Relaxed structures from a DFT study of Ti(CH3CH(CH2)CH3)I3 adsorbed on Al-terminated γ-TiAl(110)

They can include metastable forms and reference structures, such as a clean host or a free molecule. Learned potentials proposed many of the starting structures, and made any amorphous part.

A slab (Al48C4H9I3Ti37), relaxed in rev-vdW-DF2 with the first 48 atoms held:
101
Lattice="12.1905 0 0 -4.0635 11.2331 0 0 0 27.5" pbc="T T F"
Al 0 1.404 6
Al 4.064 1.404 6
Al 8.127 1.404 6
Al 0 4.212 6
Al 4.064 4.212 6
Al 8.127 4.212 6
Al 0 7.021 6
Al 4.064 7.021 6
Al 8.127 7.021 6
Al 0 9.829 6
Al 4.064 9.829 6
Al 8.127 9.829 6
Ti 2.032 0 7.404
Ti 6.095 0 7.404
Ti 10.159 0 7.404
Ti 2.032 2.808 7.404
Ti 6.095 2.808 7.404
Ti 10.159 2.808 7.404
Ti -2.032 5.617 7.404
Ti 2.032 5.617 7.404
Ti 6.095 5.617 7.404
Ti -2.032 8.425 7.404
Ti 2.032 8.425 7.404
Ti 6.095 8.425 7.404
Al 0 1.404 8.808
Al 4.064 1.404 8.808
Al 8.127 1.404 8.808
Al 0 4.212 8.808
Al 4.064 4.212 8.808
Al 8.127 4.212 8.808
Al 0 7.021 8.808
Al 4.064 7.021 8.808
Al 8.127 7.021 8.808
Al 0 9.829 8.808
Al 4.064 9.829 8.808
Al 8.127 9.829 8.808
Ti 2.032 0 10.212
Ti 6.095 0 10.212
Ti 10.159 0 10.212
Ti 2.032 2.808 10.212
Ti 6.095 2.808 10.212
Ti 10.159 2.808 10.212
Ti -2.032 5.617 10.212
Ti 2.032 5.617 10.212
Ti 6.095 5.617 10.212
Ti -2.032 8.425 10.212
Ti 2.032 8.425 10.212
Ti 6.095 8.425 10.212
Al -0.001 1.4 11.63
Al 4.069 1.408 11.624
Al 8.124 1.405 11.619
Al -0.005 4.205 11.62
Al 4.071 4.231 11.644
Al 8.123 4.225 11.634
Al -0.006 7.038 11.623
Al 4.074 7.006 11.639
Al 0.002 9.83 11.631
Al 4.068 9.828 11.617
Al 8.122 9.824 11.625
Al 8.122 7.008 11.655
Ti 6.105 0.014 13.037
Ti 2.039 2.814 13.035
Ti 10.159 2.814 13.029
Ti -1.981 5.632 13.04
Ti 1.956 5.619 13.023
Ti 2.049 8.418 13.037
Ti -2.023 11.231 13.034
Ti 6.079 11.223 13.032
Ti 6.081 2.843 13.063
Ti -2.069 8.419 13.066
Ti 6.114 8.393 13.061
Ti 6.122 5.617 13.204
Al -0.002 1.41 14.347
Al 4.059 1.395 14.346
Al 8.138 1.399 14.334
Al 0.018 9.827 14.338
Al 4.059 9.835 14.344
Al 8.123 9.861 14.332
Al -0.004 4.203 14.381
Al 8.224 4.212 14.432
Al 0.006 7.037 14.374
Al 3.985 7.001 14.43
Al 3.986 4.225 14.484
Al 8.175 7.031 14.647
Ti 6.177 5.656 15.954
H -1.949 8.601 16.303
C 7.898 7.156 16.79
H 7.531 8.194 16.887
I 7.894 3.657 17.099
H 9.851 6.207 17.053
I 4.471 7.732 17.052
I 4.131 3.965 17.185
C -2.108 8.329 17.357
H 7.19 6.599 17.463
C 9.275 7.038 17.502
H -1.12 8.227 17.834
H -2.634 9.169 17.844
C 9.084 6.74 18.997
H 8.532 5.804 19.16
H -2.132 6.652 19.502
H 8.525 7.559 19.479

A slab (Al48C4H9I3Ti37), relaxed in rev-vdW-DF2 with the first 48 atoms held:
101
Lattice="12.1905 0 0 -4.0635 11.2331 0 0 0 27.5" pbc="T T F"
Al 0 1.404 6
Al 4.064 1.404 6
Al 8.127 1.404 6
Al 0 4.212 6
Al 4.064 4.212 6
Al 8.127 4.212 6
Al 0 7.021 6
Al 4.064 7.021 6
Al 8.127 7.021 6
Al 0 9.829 6
Al 4.064 9.829 6
Al 8.127 9.829 6
Ti 2.032 0 7.404
Ti 6.095 0 7.404
Ti 10.159 0 7.404
Ti 2.032 2.808 7.404
Ti 6.095 2.808 7.404
Ti 10.159 2.808 7.404
Ti -2.032 5.617 7.404
Ti 2.032 5.617 7.404
Ti 6.095 5.617 7.404
Ti -2.032 8.425 7.404
Ti 2.032 8.425 7.404
Ti 6.095 8.425 7.404
Al 0 1.404 8.808
Al 4.064 1.404 8.808
Al 8.127 1.404 8.808
Al 0 4.212 8.808
Al 4.064 4.212 8.808
Al 8.127 4.212 8.808
Al 0 7.021 8.808
Al 4.064 7.021 8.808
Al 8.127 7.021 8.808
Al 0 9.829 8.808
Al 4.064 9.829 8.808
Al 8.127 9.829 8.808
Ti 2.032 0 10.212
Ti 6.095 0 10.212
Ti 10.159 0 10.212
Ti 2.032 2.808 10.212
Ti 6.095 2.808 10.212
Ti 10.159 2.808 10.212
Ti -2.032 5.617 10.212
Ti 2.032 5.617 10.212
Ti 6.095 5.617 10.212
Ti -2.032 8.425 10.212
Ti 2.032 8.425 10.212
Ti 6.095 8.425 10.212
Al -0.001 1.412 11.625
Al 4.061 1.4 11.629
Al 8.132 1.403 11.619
Al -0.006 4.234 11.647
Al 4.068 4.204 11.62
Al 8.132 4.221 11.631
Al -0.013 7.008 11.64
Al 4.071 7.038 11.624
Al -0.009 9.822 11.619
Al 4.067 9.832 11.632
Al 8.132 9.825 11.624
Al 8.129 7.008 11.651
Ti 10.163 0.016 13.034
Ti 2.028 2.822 13.036
Ti 6.094 2.812 13.029
Ti 2.111 5.622 13.03
Ti 6.047 5.627 13.029
Ti 2.025 8.415 13.044
Ti -2.025 11.224 13.029
Ti 2.022 11.227 13.037
Ti 10.175 2.837 13.062
Ti -2.073 8.39 13.069
Ti 6.129 8.422 13.056
Ti 10.121 5.618 13.202
Al 0.009 1.403 14.345
Al 8.121 1.388 14.332
Al -0.003 9.835 14.337
Al 4.059 9.829 14.341
Al 8.137 9.86 14.339
Al 4.059 1.411 14.354
Al 4.072 4.205 14.381
Al 8.036 4.205 14.429
Al 0.07 6.997 14.415
Al 4.076 7.038 14.382
Al 0.075 4.228 14.488
Al 8.061 7.038 14.644
Ti 10.066 5.677 15.944
H 6.157 8.864 16.341
C 8.151 6.977 16.795
H 7.216 6.403 16.94
H 8.633 9.105 16.931
I -0.568 7.819 17.002
I 8.401 3.564 17.078
I -0.038 4.064 17.2
C 6.53 8.843 17.376
H 8.859 6.419 17.461
C 7.984 8.369 17.455
H 6.423 9.856 17.794
H 5.881 8.162 17.953
C 8.415 8.339 18.928
H -2.732 8.017 19.045
H 8.311 9.335 19.386
H 7.777 7.639 19.491

A slab (Al48C4H9I3Ti37), relaxed in rev-vdW-DF2 with the first 48 atoms held:
101
Lattice="12.1905 0 0 -4.0635 11.2331 0 0 0 27.5" pbc="T T F"
Al 0 1.404 6
Al 4.064 1.404 6
Al 8.127 1.404 6
Al 0 4.212 6
Al 4.064 4.212 6
Al 8.127 4.212 6
Al 0 7.021 6
Al 4.064 7.021 6
Al 8.127 7.021 6
Al 0 9.829 6
Al 4.064 9.829 6
Al 8.127 9.829 6
Ti 2.032 0 7.404
Ti 6.095 0 7.404
Ti 10.159 0 7.404
Ti 2.032 2.808 7.404
Ti 6.095 2.808 7.404
Ti 10.159 2.808 7.404
Ti -2.032 5.617 7.404
Ti 2.032 5.617 7.404
Ti 6.095 5.617 7.404
Ti -2.032 8.425 7.404
Ti 2.032 8.425 7.404
Ti 6.095 8.425 7.404
Al 0 1.404 8.808
Al 4.064 1.404 8.808
Al 8.127 1.404 8.808
Al 0 4.212 8.808
Al 4.064 4.212 8.808
Al 8.127 4.212 8.808
Al 0 7.021 8.808
Al 4.064 7.021 8.808
Al 8.127 7.021 8.808
Al 0 9.829 8.808
Al 4.064 9.829 8.808
Al 8.127 9.829 8.808
Ti 2.032 0 10.212
Ti 6.095 0 10.212
Ti 10.159 0 10.212
Ti 2.032 2.808 10.212
Ti 6.095 2.808 10.212
Ti 10.159 2.808 10.212
Ti -2.032 5.617 10.212
Ti 2.032 5.617 10.212
Ti 6.095 5.617 10.212
Ti -2.032 8.425 10.212
Ti 2.032 8.425 10.212
Ti 6.095 8.425 10.212
Al -0.004 1.401 11.622
Al 4.064 1.405 11.635
Al 8.132 1.403 11.619
Al 0 4.21 11.63
Al 4.069 4.215 11.625
Al 8.123 4.214 11.621
Al -0.001 7.011 11.619
Al 4.07 7.038 11.643
Al 8.12 7.033 11.637
Al -0.004 9.846 11.623
Al 4.073 9.816 11.638
Al 8.12 9.812 11.655
Ti 2.041 2.811 13.035
Ti 6.102 2.819 13.041
Ti 10.145 2.801 13.033
Ti -2.033 5.623 13.034
Ti 2.044 5.623 13.036
Ti -1.976 8.432 13.034
Ti 1.964 8.43 13.024
Ti 2.045 11.23 13.037
Ti 6.079 5.646 13.063
Ti -2.066 11.226 13.062
Ti 6.115 11.203 13.058
Ti 6.1 8.422 13.201
Al 0 1.44 14.324
Al 8.127 1.41 14.346
Al 0 4.223 14.348
Al 8.135 4.205 14.337
Al 4.069 1.397 14.353
Al 4.061 4.202 14.351
Al 0.005 7.01 14.377
Al 8.215 7.015 14.436
Al 0.004 9.846 14.374
Al 3.986 9.82 14.439
Al 3.993 7.035 14.497
Al 8.178 9.817 14.586
Ti 6.2 8.505 15.964
H -2.427 11.083 16.397
H -1.909 8.634 16.723
C 7.851 10.101 16.697
H 7.224 11.007 16.718
I 7.862 6.498 17.122
I 4.401 10.505 17.084
I 4.119 6.771 17.183
C -2.927 10.512 17.206
H 7.435 9.438 17.501
C -2.023 9.337 17.564
H -1.02 9.701 17.841
H 0.406 1.129 18.123
C 0.989 0.236 18.397
H -2.425 8.773 18.419
H 1.977 0.568 18.753
H -3.589 10.972 19.235

A slab (Al48C4H9I3Ti37), relaxed in rev-vdW-DF2 with the first 48 atoms held:
101
Lattice="12.1905 0 0 -4.0635 11.2331 0 0 0 27.5" pbc="T T F"
Al 0 1.404 6
Al 4.064 1.404 6
Al 8.127 1.404 6
Al 0 4.212 6
Al 4.064 4.212 6
Al 8.127 4.212 6
Al 0 7.021 6
Al 4.064 7.021 6
Al 8.127 7.021 6
Al 0 9.829 6
Al 4.064 9.829 6
Al 8.127 9.829 6
Ti 2.032 0 7.404
Ti 6.095 0 7.404
Ti 10.159 0 7.404
Ti 2.032 2.808 7.404
Ti 6.095 2.808 7.404
Ti 10.159 2.808 7.404
Ti -2.032 5.617 7.404
Ti 2.032 5.617 7.404
Ti 6.095 5.617 7.404
Ti -2.032 8.425 7.404
Ti 2.032 8.425 7.404
Ti 6.095 8.425 7.404
Al 0 1.404 8.808
Al 4.064 1.404 8.808
Al 8.127 1.404 8.808
Al 0 4.212 8.808
Al 4.064 4.212 8.808
Al 8.127 4.212 8.808
Al 0 7.021 8.808
Al 4.064 7.021 8.808
Al 8.127 7.021 8.808
Al 0 9.829 8.808
Al 4.064 9.829 8.808
Al 8.127 9.829 8.808
Ti 2.032 0 10.212
Ti 6.095 0 10.212
Ti 10.159 0 10.212
Ti 2.032 2.808 10.212
Ti 6.095 2.808 10.212
Ti 10.159 2.808 10.212
Ti -2.032 5.617 10.212
Ti 2.032 5.617 10.212
Ti 6.095 5.617 10.212
Ti -2.032 8.425 10.212
Ti 2.032 8.425 10.212
Ti 6.095 8.425 10.212
Al -0.005 1.403 11.64
Al 4.071 1.409 11.621
Al 8.125 1.41 11.615
Al -0.004 4.192 11.628
Al 4.075 4.224 11.643
Al 0 7.027 11.619
Al 4.068 7 11.644
Al 8.122 7.011 11.627
Al 0.003 9.835 11.629
Al 4.064 9.823 11.623
Al 8.122 9.831 11.618
Al 8.123 4.23 11.653
Ti 2.036 0.008 13.045
Ti 6.096 0.01 13.03
Ti -1.974 5.605 13.027
Ti 1.963 5.606 13.034
Ti -2.021 8.424 13.021
Ti 2.036 8.413 13.035
Ti 6.09 11.219 13.033
Ti 2.049 2.817 13.056
Ti 6.13 2.837 13.059
Ti 10.118 2.817 13.062
Ti 6.072 8.395 13.054
Ti 6.115 5.619 13.199
Al 4.073 1.397 14.343
Al 8.128 1.38 14.33
Al 4.057 9.833 14.342
Al 8.131 9.845 14.342
Al -0.01 1.41 14.357
Al -0.015 4.193 14.389
Al 4.003 4.229 14.442
Al -0.002 7.028 14.38
Al 8.223 7.018 14.395
Al 0.006 9.824 14.353
Al 3.985 7.008 14.49
Al 8.16 4.189 14.63
Ti 6.212 5.611 15.951
H 9.202 4.669 16.594
H 7.401 1.594 16.672
H 9.205 1.708 16.761
C 8.137 4.399 16.784
I 7.843 7.94 16.986
I 4.666 3.502 17.058
I 4.124 7.234 17.202
C 8.263 1.848 17.319
H 7.831 5.312 17.349
C 8.137 3.271 17.85
H 8.262 1.115 18.142
H 7.176 3.33 18.388
H 10.243 3.478 18.389
C 9.252 3.552 18.868
H 9.16 4.562 19.294
H 9.222 2.828 19.697

A slab (Al48C4H9I3Ti37), relaxed in rev-vdW-DF2 with the first 48 atoms held:
101
Lattice="12.1905 0 0 -4.0635 11.2331 0 0 0 27.5" pbc="T T F"
Al 0 1.404 6
Al 4.064 1.404 6
Al 8.127 1.404 6
Al 0 4.212 6
Al 4.064 4.212 6
Al 8.127 4.212 6
Al 0 7.021 6
Al 4.064 7.021 6
Al 8.127 7.021 6
Al 0 9.829 6
Al 4.064 9.829 6
Al 8.127 9.829 6
Ti 2.032 0 7.404
Ti 6.095 0 7.404
Ti 10.159 0 7.404
Ti 2.032 2.808 7.404
Ti 6.095 2.808 7.404
Ti 10.159 2.808 7.404
Ti -2.032 5.617 7.404
Ti 2.032 5.617 7.404
Ti 6.095 5.617 7.404
Ti -2.032 8.425 7.404
Ti 2.032 8.425 7.404
Ti 6.095 8.425 7.404
Al 0 1.404 8.808
Al 4.064 1.404 8.808
Al 8.127 1.404 8.808
Al 0 4.212 8.808
Al 4.064 4.212 8.808
Al 8.127 4.212 8.808
Al 0 7.021 8.808
Al 4.064 7.021 8.808
Al 8.127 7.021 8.808
Al 0 9.829 8.808
Al 4.064 9.829 8.808
Al 8.127 9.829 8.808
Ti 2.032 0 10.212
Ti 6.095 0 10.212
Ti 10.159 0 10.212
Ti 2.032 2.808 10.212
Ti 6.095 2.808 10.212
Ti 10.159 2.808 10.212
Ti -2.032 5.617 10.212
Ti 2.032 5.617 10.212
Ti 6.095 5.617 10.212
Ti -2.032 8.425 10.212
Ti 2.032 8.425 10.212
Ti 6.095 8.425 10.212
Al 0.01 1.417 11.638
Al 8.121 1.387 11.623
Al 0.006 4.196 11.644
Al 4.058 4.201 11.637
Al 8.126 4.221 11.62
Al 0.003 7.016 11.624
Al 4.06 7.02 11.621
Al 8.13 7.024 11.63
Al -0.003 9.831 11.622
Al 4.059 9.828 11.635
Al 8.136 9.832 11.62
Al 4.057 1.421 11.656
Ti 10.172 0.004 13.038
Ti 6.15 2.801 13.034
Ti 10.092 2.802 13.025
Ti -2.026 5.608 13.035
Ti 6.096 5.612 13.035
Ti -2.037 8.433 13.033
Ti 2.034 8.408 13.037
Ti 6.101 8.429 13.037
Ti 2.053 0.031 13.059
Ti 6.06 0.007 13.061
Ti 2.02 5.589 13.064
Ti 2.038 2.813 13.201
Al -0.008 7.022 14.344
Al 4.073 7.034 14.335
Al 0 9.797 14.325
Al 8.13 9.822 14.343
Al -0.074 1.413 14.441
Al 8.127 1.387 14.375
Al 4.153 4.22 14.438
Al 8.133 4.221 14.378
Al 8.131 7.014 14.355
Al 4.065 9.835 14.352
Al -0.073 4.199 14.495
Al 4.115 1.416 14.588
Ti 2.138 2.733 15.965
H 5.704 0.152 16.384
H 3.159 0.22 16.713
C 3.787 1.125 16.696
H 6.216 2.594 16.743
I 0.337 0.748 17.092
I 3.809 4.729 17.126
C 5.2 0.709 17.201
I 0.063 4.482 17.179
H 3.373 1.784 17.503
C 6.101 1.882 17.575
H 7.104 1.517 17.853
H 0.414 10.075 18.087
H 5.694 2.435 18.436
C 0.99 10.968 18.376
H 1.979 10.636 18.73
H 4.533 0.215 19.22
